Relaxed crystal structures

Zr2AuSb3 (P-4m2), relaxed in r2SCAN:
{"group": "P-4m2", "cell": {"a": 4.005, "c": 8.648}, "sites": [["Zr", "2g", 0, 0.5, 0.2679], ["Au", "1a", 0, 0, 0], ["Sb", "1b", 0.5, 0.5, 0], ["Sb", "2g", 0, 0.5, 0.6236]]}

CaZrSb (I4/mmm), relaxed in r2SCAN:
{"group": "I4/mmm", "cell": {"a": 4.392, "c": 16.744}, "sites": [["Ca", "4e", 0, 0, 0.327], ["Zr", "4c", 0, 0.5, 0], ["Sb", "4e", 0, 0, 0.1289]]}

ScZr2Sb (P42/mmc), relaxed in r2SCAN:
{"group": "P4_2/mmc", "cell": {"a": 5.594, "c": 5.677}, "sites": [["Sc", "2e", 0, 0, 0.25], ["Zr", "4k", 0.2516, 0.5, 0.5], ["Sb", "2c", 0, 0.5, 0]]}

ScZr2Sb (P42/mmc), relaxed in PBEsol:
{"group": "P4_2/mmc", "cell": {"a": 5.527, "c": 5.603}, "sites": [["Sc", "2e", 0, 0, 0.25], ["Zr", "4k", 0.2512, 0.5, 0.5], ["Sb", "2c", 0, 0.5, 0]]}

ScZr3Sb2 (P4mm), relaxed in r2SCAN:
{"group": "P4mm", "cell": {"a": 4.14, "c": 8.014}, "sites": [["Zr", "2c", 0.5, 0, 0], ["Zr", "1a", 0, 0, 0.3542], ["Sc", "1b", 0.5, 0.5, 0.6367], ["Sb", "1b", 0.5, 0.5, 0.2717], ["Sb", "1a", 0, 0, 0.7245]]}
